Relaxed structures from a DFT study of aniline adsorbed on diamond(100)-(2×1), with one H on each dimer atom

They can include metastable forms and reference structures, such as a clean host or a free molecule. Learned potentials proposed many of the starting structures, and made any amorphous part.

A slab (C134H39N), relaxed in r2SCAN+rVV10 with the first 64 atoms held:
174
Lattice="10.0616 0 0 0 10.0616 0 0 0 29" pbc="T T F"
H 0 0.053 5.001
H 2.515 0.054 5
H 5.031 0.055 5
H 7.546 0.054 5
H 0 2.539 5.028
H 2.516 2.54 5.028
H 5.031 2.541 5.029
H 7.546 2.54 5.028
H 0 5.085 5
H 2.516 5.085 5
H 5.031 5.085 5.001
H 7.546 5.085 5
H 0 7.57 5.028
H 2.517 7.57 5.029
H 5.031 7.57 5.028
H 7.545 7.57 5.029
C 0 0.473 6.012
C 2.515 0.473 6.011
C 5.031 0.474 6.012
C 7.546 0.473 6.011
C 0 2.096 6.029
C 2.515 2.097 6.029
C 5.031 2.097 6.03
C 7.546 2.097 6.029
C 0 5.504 6.012
C 2.515 5.504 6.012
C 5.031 5.504 6.012
C 7.546 5.504 6.012
C 0 7.127 6.03
C 2.516 7.127 6.03
C 5.031 7.127 6.029
C 7.546 7.127 6.03
C 1.258 0.11 6.818
C 3.773 0.11 6.818
C 6.288 0.11 6.818
C 8.804 0.11 6.818
C 1.258 2.446 6.843
C 3.773 2.446 6.844
C 6.289 2.446 6.844
C 8.804 2.446 6.843
C 1.258 5.141 6.818
C 3.773 5.141 6.819
C 6.288 5.141 6.819
C 8.804 5.141 6.818
C 1.258 7.477 6.843
C 3.774 7.477 6.843
C 6.288 7.477 6.843
C 8.804 7.477 6.843
C 1.258 3.808 7.638
C 3.773 3.808 7.638
C 6.289 3.808 7.638
C 8.804 3.808 7.638
C 1.258 8.839 7.638
C 3.773 8.839 7.638
C 6.288 8.839 7.638
C 8.804 8.839 7.638
C 1.258 1.258 7.823
C 3.773 1.258 7.823
C 6.288 1.258 7.823
C 8.804 1.258 7.823
C 1.258 6.289 7.823
C 3.773 6.289 7.824
C 6.288 6.289 7.824
C 8.804 6.289 7.823
C 0 3.809 8.563
C 2.516 3.809 8.563
C 5.031 3.808 8.564
C 7.546 3.809 8.563
C 0 8.839 8.563
C 2.515 8.839 8.563
C 5.03 8.839 8.563
C 7.546 8.839 8.563
C 0 1.261 8.674
C 2.515 1.261 8.675
C 5.03 1.261 8.675
C 7.546 1.261 8.675
C 0 6.292 8.675
C 2.515 6.292 8.675
C 5.03 6.292 8.676
C 7.546 6.292 8.675
C 0 2.556 9.456
C 2.516 2.556 9.457
C 5.031 2.556 9.457
C 7.546 2.556 9.456
C 0 7.586 9.457
C 2.515 7.587 9.457
C 5.031 7.587 9.457
C 7.546 7.586 9.456
C 0 0.008 9.568
C 2.515 0.008 9.569
C 5.031 0.008 9.569
C 7.546 0.008 9.568
C 0 5.039 9.569
C 2.515 5.039 9.569
C 5.031 5.039 9.569
C 7.546 5.039 9.569
C 1.258 2.558 10.308
C 3.773 2.558 10.309
C 6.288 2.558 10.308
C 8.804 2.558 10.307
C 1.257 7.589 10.309
C 3.773 7.589 10.309
C 6.288 7.589 10.308
C 8.804 7.589 10.308
C 1.258 0.009 10.493
C 3.773 0.009 10.494
C 6.288 0.009 10.494
C 8.804 0.009 10.493
C 1.258 5.04 10.495
C 3.773 5.04 10.495
C 6.289 5.039 10.495
C 8.804 5.039 10.495
C 1.257 1.371 11.288
C 3.774 1.371 11.289
C 6.29 1.371 11.289
C 8.803 1.371 11.287
C 1.257 3.707 11.314
C 3.774 3.707 11.315
C 6.289 3.706 11.313
C 8.803 3.706 11.313
C 1.257 6.402 11.29
C 3.773 6.402 11.29
C 6.288 6.402 11.29
C 8.803 6.402 11.289
C 1.257 8.739 11.313
C 3.773 8.739 11.313
C 6.289 8.738 11.312
C 8.803 8.738 11.311
C -0.001 1.72 12.1
C 2.515 1.721 12.101
C 5.032 1.72 12.103
C 7.547 1.72 12.104
C -0.001 3.342 12.119
C 2.515 3.344 12.12
C 5.032 3.342 12.121
C 7.547 3.342 12.119
C -0.001 6.753 12.103
C 2.515 6.752 12.103
C 5.031 6.753 12.103
C 7.546 6.754 12.103
C 2.515 8.376 12.119
C 5.032 8.376 12.12
C 7.546 8.377 12.119
C 10.06 8.376 12.117
H 2.517 1.276 13.103
H 5.037 1.28 13.105
H 7.548 1.283 13.106
H 10.054 1.278 13.1
H 2.515 3.764 13.132
H 5.035 3.76 13.133
H 7.547 3.756 13.132
H 10.058 3.76 13.131
H 2.515 6.311 13.106
H 5.032 6.311 13.106
H 7.546 6.311 13.105
H 10.06 6.311 13.105
H 2.516 8.797 13.131
H 5.034 8.798 13.13
H 7.546 8.803 13.126
H 10.054 8.804 13.126
H 1.136 0.967 15.297
H 0.616 9.438 15.275
N 0.46 0.303 15.641
C 9.204 0.737 15.64
H 8.366 8.818 15.595
C 8.148 9.88 15.639
C 6.833 0.259 15.702
C 8.904 2.104 15.701
H 9.715 2.826 15.703
H 6.031 9.591 15.698
C 6.54 1.617 15.768
H 5.513 1.957 15.82
C 7.587 2.533 15.769
H 7.378 3.595 15.82

A slab (C134H39N), relaxed in r2SCAN+rVV10 with the first 64 atoms held:
174
Lattice="10.0616 0 0 0 10.0616 0 0 0 29" pbc="T T F"
H 0 0.053 5.001
H 2.515 0.054 5
H 5.031 0.055 5
H 7.546 0.054 5
H 0 2.539 5.028
H 2.516 2.54 5.028
H 5.031 2.541 5.029
H 7.546 2.54 5.028
H 0 5.085 5
H 2.516 5.085 5
H 5.031 5.085 5.001
H 7.546 5.085 5
H 0 7.57 5.028
H 2.517 7.57 5.029
H 5.031 7.57 5.028
H 7.545 7.57 5.029
C 0 0.473 6.012
C 2.515 0.473 6.011
C 5.031 0.474 6.012
C 7.546 0.473 6.011
C 0 2.096 6.029
C 2.515 2.097 6.029
C 5.031 2.097 6.03
C 7.546 2.097 6.029
C 0 5.504 6.012
C 2.515 5.504 6.012
C 5.031 5.504 6.012
C 7.546 5.504 6.012
C 0 7.127 6.03
C 2.516 7.127 6.03
C 5.031 7.127 6.029
C 7.546 7.127 6.03
C 1.258 0.11 6.818
C 3.773 0.11 6.818
C 6.288 0.11 6.818
C 8.804 0.11 6.818
C 1.258 2.446 6.843
C 3.773 2.446 6.844
C 6.289 2.446 6.844
C 8.804 2.446 6.843
C 1.258 5.141 6.818
C 3.773 5.141 6.819
C 6.288 5.141 6.819
C 8.804 5.141 6.818
C 1.258 7.477 6.843
C 3.774 7.477 6.843
C 6.288 7.477 6.843
C 8.804 7.477 6.843
C 1.258 3.808 7.638
C 3.773 3.808 7.638
C 6.289 3.808 7.638
C 8.804 3.808 7.638
C 1.258 8.839 7.638
C 3.773 8.839 7.638
C 6.288 8.839 7.638
C 8.804 8.839 7.638
C 1.258 1.258 7.823
C 3.773 1.258 7.823
C 6.288 1.258 7.823
C 8.804 1.258 7.823
C 1.258 6.289 7.823
C 3.773 6.289 7.824
C 6.288 6.289 7.824
C 8.804 6.289 7.823
C 0 3.809 8.563
C 2.515 3.809 8.564
C 5.031 3.809 8.564
C 7.546 3.809 8.564
C 0 8.839 8.563
C 2.515 8.839 8.563
C 5.031 8.839 8.563
C 7.546 8.839 8.563
C 0 1.261 8.675
C 2.515 1.261 8.675
C 5.031 1.261 8.675
C 7.546 1.261 8.675
C 0 6.292 8.675
C 2.515 6.292 8.675
C 5.031 6.292 8.675
C 7.546 6.292 8.675
C 0 2.556 9.457
C 2.515 2.556 9.457
C 5.031 2.556 9.457
C 7.546 2.555 9.457
C 0 7.586 9.457
C 2.515 7.586 9.456
C 5.03 7.586 9.457
C 7.546 7.586 9.457
C 0 0.008 9.568
C 2.515 0.008 9.568
C 5.03 0.008 9.568
C 7.546 0.008 9.568
C 0 5.039 9.569
C 2.515 5.039 9.569
C 5.031 5.039 9.569
C 7.546 5.039 9.569
C 1.258 2.558 10.308
C 3.773 2.558 10.308
C 6.288 2.558 10.309
C 8.804 2.558 10.309
C 1.258 7.59 10.308
C 3.773 7.589 10.307
C 6.289 7.589 10.308
C 8.804 7.589 10.308
C 1.258 0.009 10.494
C 3.773 0.008 10.493
C 6.288 0.009 10.493
C 8.804 0.009 10.494
C 1.258 5.04 10.495
C 3.773 5.04 10.495
C 6.288 5.04 10.495
C 8.804 5.04 10.495
C 1.258 1.371 11.288
C 3.772 1.37 11.288
C 6.288 1.37 11.289
C 8.805 1.37 11.289
C 1.258 3.707 11.314
C 3.773 3.707 11.314
C 6.288 3.707 11.314
C 8.804 3.707 11.314
C 1.258 6.403 11.29
C 3.772 6.403 11.289
C 6.288 6.402 11.29
C 8.805 6.402 11.29
C 1.259 8.738 11.312
C 3.772 8.737 11.31
C 6.288 8.738 11.312
C 8.805 8.738 11.313
C 0.001 1.72 12.103
C 2.515 1.719 12.103
C 5.03 1.72 12.101
C 7.546 1.721 12.102
C 0 3.343 12.12
C 2.515 3.342 12.12
C 5.03 3.343 12.12
C 7.546 3.344 12.12
C 0.001 6.754 12.104
C 2.515 6.755 12.103
C 5.03 6.755 12.102
C 7.546 6.753 12.103
C 0.001 8.377 12.12
C 2.516 8.377 12.12
C 5.029 8.377 12.116
C 7.546 8.376 12.118
H 0.004 1.276 13.104
H 2.516 1.273 13.101
H 5.025 1.274 13.103
H 7.548 1.279 13.105
H 0.001 3.763 13.132
H 2.515 3.763 13.131
H 5.03 3.763 13.132
H 7.547 3.763 13.132
H 0.003 6.315 13.107
H 2.516 6.319 13.107
H 5.027 6.314 13.106
H 7.546 6.311 13.105
H 0.007 8.796 13.13
H 2.517 8.795 13.13
H 5.022 8.799 13.123
H 7.548 8.8 13.129
H 5.923 -0.001 15.277
H 6.055 8.396 15.357
C 3.362 0.18 15.628
H 3.825 1.16 15.566
C 1.98 0.065 15.682
H 1.374 0.963 15.655
C 3.555 7.844 15.739
C 4.17 9.1 15.662
N 5.554 9.211 15.675
H 4.17 6.951 15.761
C 2.173 7.741 15.794
H 0.294 8.793 15.815
C 1.373 8.878 15.768
H 1.718 6.759 15.855

A slab (C134H39N), relaxed in r2SCAN+rVV10 with the first 64 atoms held:
174
Lattice="10.0616 0 0 0 10.0616 0 0 0 29" pbc="T T F"
H 0 0.053 5.001
H 2.515 0.054 5
H 5.031 0.055 5
H 7.546 0.054 5
H 0 2.539 5.028
H 2.516 2.54 5.028
H 5.031 2.541 5.029
H 7.546 2.54 5.028
H 0 5.085 5
H 2.516 5.085 5
H 5.031 5.085 5.001
H 7.546 5.085 5
H 0 7.57 5.028
H 2.517 7.57 5.029
H 5.031 7.57 5.028
H 7.545 7.57 5.029
C 0 0.473 6.012
C 2.515 0.473 6.011
C 5.031 0.474 6.012
C 7.546 0.473 6.011
C 0 2.096 6.029
C 2.515 2.097 6.029
C 5.031 2.097 6.03
C 7.546 2.097 6.029
C 0 5.504 6.012
C 2.515 5.504 6.012
C 5.031 5.504 6.012
C 7.546 5.504 6.012
C 0 7.127 6.03
C 2.516 7.127 6.03
C 5.031 7.127 6.029
C 7.546 7.127 6.03
C 1.258 0.11 6.818
C 3.773 0.11 6.818
C 6.288 0.11 6.818
C 8.804 0.11 6.818
C 1.258 2.446 6.843
C 3.773 2.446 6.844
C 6.289 2.446 6.844
C 8.804 2.446 6.843
C 1.258 5.141 6.818
C 3.773 5.141 6.819
C 6.288 5.141 6.819
C 8.804 5.141 6.818
C 1.258 7.477 6.843
C 3.774 7.477 6.843
C 6.288 7.477 6.843
C 8.804 7.477 6.843
C 1.258 3.808 7.638
C 3.773 3.808 7.638
C 6.289 3.808 7.638
C 8.804 3.808 7.638
C 1.258 8.839 7.638
C 3.773 8.839 7.638
C 6.288 8.839 7.638
C 8.804 8.839 7.638
C 1.258 1.258 7.823
C 3.773 1.258 7.823
C 6.288 1.258 7.823
C 8.804 1.258 7.823
C 1.258 6.289 7.823
C 3.773 6.289 7.824
C 6.288 6.289 7.824
C 8.804 6.289 7.823
C 0 3.808 8.563
C 2.516 3.808 8.564
C 5.031 3.809 8.564
C 7.546 3.809 8.563
C 0 8.839 8.563
C 2.516 8.839 8.563
C 5.031 8.839 8.564
C 7.546 8.839 8.563
C 0 1.261 8.675
C 2.516 1.261 8.675
C 5.03 1.261 8.675
C 7.546 1.261 8.675
C 0 6.292 8.675
C 2.515 6.292 8.675
C 5.031 6.292 8.676
C 7.546 6.292 8.675
C 0 2.556 9.456
C 2.515 2.556 9.457
C 5.03 2.556 9.457
C 7.546 2.556 9.456
C 0 7.586 9.456
C 2.515 7.587 9.457
C 5.031 7.587 9.457
C 7.546 7.587 9.457
C 0 0.009 9.568
C 2.515 0.008 9.569
C 5.031 0.008 9.569
C 7.546 0.008 9.568
C 0 5.039 9.569
C 2.515 5.039 9.569
C 5.031 5.039 9.57
C 7.546 5.039 9.569
C 1.258 2.558 10.308
C 3.773 2.558 10.309
C 6.288 2.558 10.308
C 8.804 2.558 10.307
C 1.258 7.589 10.308
C 3.773 7.589 10.309
C 6.289 7.589 10.309
C 8.804 7.589 10.308
C 1.258 0.009 10.494
C 3.773 0.009 10.494
C 6.288 0.009 10.493
C 8.804 0.009 10.493
C 1.258 5.039 10.495
C 3.773 5.04 10.495
C 6.289 5.04 10.495
C 8.804 5.039 10.495
C 1.256 1.371 11.289
C 3.772 1.371 11.29
C 6.289 1.371 11.288
C 8.805 1.371 11.287
C 1.257 3.706 11.313
C 3.772 3.707 11.315
C 6.289 3.707 11.314
C 8.805 3.706 11.313
C 1.258 6.402 11.29
C 3.773 6.402 11.29
C 6.289 6.402 11.29
C 8.805 6.402 11.289
C 1.258 8.738 11.312
C 3.773 8.739 11.314
C 6.289 8.739 11.313
C 8.805 8.738 11.311
C 2.514 1.72 12.103
C 5.031 1.721 12.101
C 7.546 1.72 12.1
C 10.061 1.72 12.104
C 0 3.342 12.119
C 2.514 3.343 12.121
C 5.031 3.344 12.12
C 7.547 3.342 12.119
C 0 6.754 12.103
C 2.515 6.753 12.103
C 5.031 6.752 12.103
C 7.547 6.753 12.103
C 0 8.377 12.119
C 2.515 8.376 12.12
C 5.031 8.376 12.119
C 7.548 8.377 12.117
H 2.509 1.28 13.106
H 5.029 1.277 13.104
H 7.553 1.278 13.101
H 10.059 1.283 13.106
H -0.001 3.756 13.132
H 2.511 3.761 13.133
H 5.031 3.763 13.132
H 7.55 3.759 13.132
H 0 6.311 13.105
H 2.515 6.311 13.106
H 5.031 6.311 13.106
H 7.548 6.311 13.105
H 0 8.804 13.126
H 2.512 8.798 13.13
H 5.03 8.797 13.131
H 7.554 8.806 13.125
H 6.385 0.683 15.284
H 7.051 9.209 15.293
N 7.117 0.09 15.643
C 8.389 0.643 15.644
H 9.407 8.809 15.624
C 0.732 0.387 15.72
C 8.561 2.032 15.693
H 7.687 2.676 15.685
H 1.598 9.797 15.727
C 9.526 9.888 15.658
C 0.899 1.767 15.774
H 1.889 2.201 15.824
C 9.832 2.581 15.763
H 9.941 3.659 15.805

A slab (C134H39N), relaxed in r2SCAN+rVV10 with the first 64 atoms held:
174
Lattice="10.0616 0 0 0 10.0616 0 0 0 29" pbc="T T F"
H 0 0.053 5.001
H 2.515 0.054 5
H 5.031 0.055 5
H 7.546 0.054 5
H 0 2.539 5.028
H 2.516 2.54 5.028
H 5.031 2.541 5.029
H 7.546 2.54 5.028
H 0 5.085 5
H 2.516 5.085 5
H 5.031 5.085 5.001
H 7.546 5.085 5
H 0 7.57 5.028
H 2.517 7.57 5.029
H 5.031 7.57 5.028
H 7.545 7.57 5.029
C 0 0.473 6.012
C 2.515 0.473 6.011
C 5.031 0.474 6.012
C 7.546 0.473 6.011
C 0 2.096 6.029
C 2.515 2.097 6.029
C 5.031 2.097 6.03
C 7.546 2.097 6.029
C 0 5.504 6.012
C 2.515 5.504 6.012
C 5.031 5.504 6.012
C 7.546 5.504 6.012
C 0 7.127 6.03
C 2.516 7.127 6.03
C 5.031 7.127 6.029
C 7.546 7.127 6.03
C 1.258 0.11 6.818
C 3.773 0.11 6.818
C 6.288 0.11 6.818
C 8.804 0.11 6.818
C 1.258 2.446 6.843
C 3.773 2.446 6.844
C 6.289 2.446 6.844
C 8.804 2.446 6.843
C 1.258 5.141 6.818
C 3.773 5.141 6.819
C 6.288 5.141 6.819
C 8.804 5.141 6.818
C 1.258 7.477 6.843
C 3.774 7.477 6.843
C 6.288 7.477 6.843
C 8.804 7.477 6.843
C 1.258 3.808 7.638
C 3.773 3.808 7.638
C 6.289 3.808 7.638
C 8.804 3.808 7.638
C 1.258 8.839 7.638
C 3.773 8.839 7.638
C 6.288 8.839 7.638
C 8.804 8.839 7.638
C 1.258 1.258 7.823
C 3.773 1.258 7.823
C 6.288 1.258 7.823
C 8.804 1.258 7.823
C 1.258 6.289 7.823
C 3.773 6.289 7.824
C 6.288 6.289 7.824
C 8.804 6.289 7.823
C 0 3.809 8.563
C 2.515 3.809 8.564
C 5.031 3.809 8.563
C 7.546 3.809 8.563
C 0 8.839 8.563
C 2.515 8.839 8.563
C 5.03 8.839 8.563
C 7.546 8.839 8.563
C 0 1.261 8.674
C 2.515 1.261 8.675
C 5.03 1.261 8.675
C 7.546 1.261 8.674
C 0 6.292 8.675
C 2.515 6.292 8.675
C 5.03 6.292 8.675
C 7.546 6.292 8.675
C 0 2.556 9.456
C 2.515 2.555 9.457
C 5.031 2.556 9.456
C 7.546 2.556 9.456
C 0 7.586 9.457
C 2.515 7.586 9.457
C 5.031 7.587 9.457
C 7.546 7.587 9.457
C 0 0.008 9.568
C 2.515 0.008 9.569
C 5.031 0.008 9.568
C 7.546 0.008 9.568
C 0 5.039 9.569
C 2.515 5.039 9.569
C 5.031 5.039 9.569
C 7.546 5.039 9.569
C 1.258 2.558 10.309
C 3.773 2.558 10.309
C 6.288 2.558 10.307
C 8.804 2.558 10.307
C 1.258 7.589 10.309
C 3.773 7.589 10.308
C 6.288 7.59 10.308
C 8.804 7.59 10.308
C 1.258 0.008 10.494
C 3.773 0.008 10.494
C 6.288 0.008 10.492
C 8.804 0.008 10.492
C 1.258 5.04 10.495
C 3.773 5.04 10.495
C 6.289 5.04 10.495
C 8.804 5.04 10.495
C 1.258 1.37 11.289
C 3.773 1.37 11.289
C 6.289 1.37 11.286
C 8.804 1.37 11.286
C 1.258 3.707 11.314
C 3.773 3.707 11.314
C 6.289 3.706 11.313
C 8.804 3.707 11.313
C 1.257 6.402 11.29
C 3.773 6.402 11.29
C 6.289 6.403 11.29
C 8.803 6.403 11.29
C 1.257 8.738 11.313
C 3.773 8.738 11.313
C 6.289 8.738 11.312
C 8.803 8.738 11.312
C 2.515 1.72 12.103
C 5.032 1.719 12.101
C 7.547 1.717 12.098
C 10.06 1.719 12.102
C -0.001 3.343 12.12
C 2.515 3.343 12.12
C 5.032 3.343 12.119
C 7.546 3.341 12.118
C -0.001 6.754 12.103
C 2.515 6.753 12.103
C 5.031 6.755 12.103
C 7.546 6.755 12.103
C -0.001 8.377 12.12
C 2.515 8.376 12.119
C 5.031 8.377 12.119
C 7.546 8.377 12.121
H 2.515 1.278 13.105
H 5.035 1.27 13.102
H 7.546 1.264 13.092
H 10.058 1.272 13.102
H 0 3.766 13.131
H 2.516 3.764 13.131
H 5.031 3.766 13.13
H 7.546 3.766 13.129
H 2.515 6.313 13.106
H 5.034 6.316 13.107
H 7.546 6.321 13.108
H 10.059 6.315 13.107
H 2.515 8.796 13.131
H 5.036 8.796 13.129
H 7.545 8.793 13.131
H 10.056 8.796 13.13
H 6.546 2.238 15.27
H 8.213 2.269 15.3
H 5.267 0.226 15.64
H 9.554 0.305 15.686
C 7.407 0.439 15.658
N 7.381 1.827 15.66
C 6.248 8.379 15.744
C 6.217 9.764 15.673
C 8.624 9.808 15.699
C 7.457 7.695 15.798
H 5.313 7.829 15.755
H 9.596 7.908 15.803
C 8.642 8.423 15.771
H 7.477 6.614 15.858
